Relaxed surfaces of Tl2LiCrF6 (Fm-3m)

Miller indices refer to the conventional cell with roughly a = 8.2 Å. A slab's termination, or an adsorbate's site, needn't be the most stable one. Unless it was free, the lattice is the bulk crystal's, which may come from another functional.

A (111) slab (6 Cr, 36 F, 6 Li and 12 Tl atoms, net moment 18 μB), relaxed in r2SCAN with the first 22 atoms held:
60
Lattice="5.8069 0 0 0 10.0578 0 0 0 28.6238" pbc="T T F"
Li 2.903 1.676 11.941
Li 0 6.705 11.941
Tl 0 0 13.127
Tl 2.903 5.029 13.127
F 1.366 2.564 13.197
F 4.441 2.564 13.197
F 0 4.929 13.197
F 1.538 7.593 13.197
F 4.269 7.593 13.197
F 2.903 9.958 13.197
Cr 0 3.353 14.312
Cr 2.903 8.381 14.312
F 0 1.776 15.427
F 1.366 4.141 15.427
F 4.441 4.141 15.427
F 2.903 6.805 15.427
F 1.538 9.17 15.427
F 4.269 9.17 15.427
Tl 2.903 1.676 15.497
Tl 0 6.705 15.497
Li 0 0 16.683
Li 2.903 5.029 16.683
Li 0 3.378 8.022
Tl 2.903 1.438 8.329
Tl 0 6.928 8.285
F 1.536 4.2 8.441
F 4.271 4.2 8.441
F 0 1.627 8.48
F 2.903 6.532 8.503
F 1.331 9.338 8.529
F 4.476 9.338 8.529
Cr 2.903 4.987 9.549
Cr 0 0.052 9.61
Tl 2.903 8.33 10.635
F 1.401 0.854 10.693
F 4.405 0.854 10.693
F 2.903 3.389 10.67
F 1.516 5.782 10.66
F 4.291 5.782 10.66
F 0 8.487 10.679
Tl 0 3.379 10.908
Tl 0 3.326 17.716
F 1.401 5.851 17.931
F 4.405 5.851 17.931
F 0 8.276 17.945
F 1.516 0.923 17.964
F 4.291 0.923 17.964
F 2.903 3.316 17.953
Tl 2.903 8.433 17.988
Cr 0 6.653 19.014
Cr 2.903 1.718 19.075
F 2.903 0.174 20.121
F 0 5.078 20.144
F 1.331 7.425 20.095
F 4.476 7.425 20.095
F 1.536 2.505 20.183
F 4.271 2.505 20.183
Tl 2.903 5.267 20.295
Tl 0 9.835 20.339
Li 0 3.327 20.602

A (111) slab (3 Cr, 18 F, 3 Li and 6 Tl atoms, net moment 9 μB), relaxed in r2SCAN with the first 10 atoms held:
30
Lattice="5.8069 0 0 -2.9034 5.0289 0 0 0 27.4385" pbc="T T F"
Li 2.903 1.676 11.941
Tl 0 0 13.127
F -1.366 2.564 13.197
F 1.366 2.564 13.197
F 0 4.929 13.197
Cr 0 3.353 14.312
F 0 1.776 15.427
F -1.366 4.141 15.427
F 1.366 4.141 15.427
Tl 2.903 1.676 15.497
Li 0 3.353 8.067
F 0 1.58 8.311
F -1.535 4.239 8.311
F 1.535 4.239 8.311
Tl 2.903 1.676 8.38
Cr 0 0 9.443
F 1.407 0.812 10.499
F 4.4 0.812 10.499
F 2.903 3.405 10.499
Tl 0 3.353 11.046
Li 0 0 17.032
F 1.521 0.878 17.879
F 4.286 0.878 17.879
F 2.903 3.273 17.879
Tl 0 3.353 18.127
Cr 2.903 1.676 19.022
F 2.903 0.138 20.075
F 1.571 2.445 20.075
F 4.235 2.445 20.075
Tl 0 0 20.521

A (110) slab (4 Cr, 24 F, 4 Li and 8 Tl atoms, net moment 12 μB), relaxed in r2SCAN with the first 16 atoms held:
40
Lattice="5.8069 0 0 0 8.2121 0 0 0 25.8414" pbc="T T F"
Li 2.903 0 11.469
Tl 0 2.053 11.469
F 2.903 2.175 11.469
Cr 2.903 4.106 11.469
F 2.903 6.037 11.469
Tl 0 6.159 11.469
F 1.538 4.106 12.835
F 4.269 4.106 12.835
F 1.366 0 13.007
F 4.441 0 13.007
Cr 0 0 14.372
F 0 1.931 14.372
Tl 2.903 2.053 14.372
Li 0 4.106 14.372
Tl 2.903 6.159 14.372
F 0 6.281 14.372
F 1.388 0 7.369
F 4.419 0 7.369
Tl 2.903 1.918 8.289
Tl 2.903 6.294 8.289
Cr 0 0 8.633
F 0 1.96 8.652
F 0 6.252 8.652
Li 0 4.106 9.081
F 1.426 0 9.977
F 4.381 0 9.977
F 1.551 4.106 10.09
F 4.256 4.106 10.09
F 1.352 0 15.752
F 4.455 0 15.752
F 1.477 4.106 15.865
F 4.33 4.106 15.865
Li 2.903 0 16.76
F 2.903 2.146 17.189
Cr 2.903 4.106 17.209
F 2.903 6.066 17.189
Tl 0 2.188 17.552
Tl 0 6.024 17.552
F 1.516 4.106 18.472
F 4.291 4.106 18.472

A (331) slab (6 Cr, 36 F, 6 Li and 12 Tl atoms, net moment 18 μB), relaxed in r2SCAN with the first 21 atoms held:
60
Lattice="5.8069 0 0 2.9034 12.6557 0 0 0 26.4782" pbc="T T F"
Li 2.903 1.998 11.355
F 1.538 6.308 11.742
F 4.269 6.308 11.742
Tl 0 0 11.826
F 5.807 12.537 11.854
Cr 5.807 10.657 12.297
F 5.807 8.778 12.74
Tl 2.903 8.659 12.768
F 1.366 2.351 12.852
F 4.441 2.351 12.852
Li 5.807 6.661 13.239
F 4.441 10.971 13.626
F 7.172 10.971 13.626
F 5.807 4.544 13.738
Tl 2.903 4.663 13.71
Cr 5.807 2.664 14.181
F 5.807 0.785 14.624
Tl 2.903 0.666 14.652
F 4.269 7.014 14.736
F 7.345 7.014 14.736
Li 2.903 11.324 15.123
F 1.397 0.826 7.406
F 4.41 0.826 7.406
Tl 2.903 3.108 7.846
F 5.807 2.953 8.198
Cr 5.807 1.126 8.629
Tl 5.807 11.867 8.571
F 1.549 5.76 9.124
F 4.258 5.76 9.124
F 2.903 11.859 9.123
Tl 5.807 7.747 9.544
Li 2.903 10.107 9.944
F 1.413 1.475 9.954
F 4.394 1.475 9.954
F 2.903 7.966 10.045
Cr 2.903 6.028 10.398
Tl 5.807 3.991 10.593
F 2.903 4.133 10.835
F 4.444 10.3 11.014
F 7.17 10.3 11.014
Tl 5.807 9.413 15.352
F 1.338 2.991 15.561
F 4.469 2.991 15.561
F 2.903 9.205 15.728
Cr 2.903 7.314 16.09
Tl 5.807 5.353 16.432
Li 2.903 3.067 16.536
F 2.903 5.429 16.514
F 4.379 11.722 16.594
F 7.235 11.722 16.594
F 2.903 1.308 17.443
F 4.283 7.609 17.406
F 7.331 7.609 17.406
Tl 5.807 1.309 17.77
Cr 5.807 12.056 17.889
Li 5.807 8.371 18.032
F 5.807 10.16 18.318
Tl 2.903 10.235 18.599
F 4.423 12.333 19.122
F 7.191 12.333 19.122

A (100) slab (3 Cr, 18 F, 3 Li and 6 Tl atoms, net moment 9 μB), relaxed in r2SCAN:
30
Lattice="5.8069 0 0 0 5.8069 0 0 0 26.7182" pbc="T T F"
Tl 2.903 0 7.35
F 2.903 2.903 7.366
F 1.562 1.478 9.228
F 4.245 1.478 9.228
Cr 2.903 2.903 9.217
F 1.562 4.329 9.228
F 4.245 4.329 9.228
Li 0 0 9.53
Tl 0 2.903 11.23
F 2.903 2.903 11.183
Tl 2.903 0 11.328
F 0 0 11.43
Cr 0 0 13.359
F 1.353 1.369 13.359
F 4.453 1.369 13.359
Li 2.903 2.903 13.359
F 1.353 4.438 13.359
F 4.453 4.438 13.359
F 0 0 15.289
Tl 2.903 0 15.39
Tl 0 2.903 15.489
F 2.903 2.903 15.535
Li 0 0 17.188
F 1.562 1.478 17.49
F 4.245 1.478 17.49
Cr 2.903 2.903 17.501
F 1.562 4.329 17.49
F 4.245 4.329 17.49
Tl 2.903 0 19.368
F 2.903 2.903 19.352
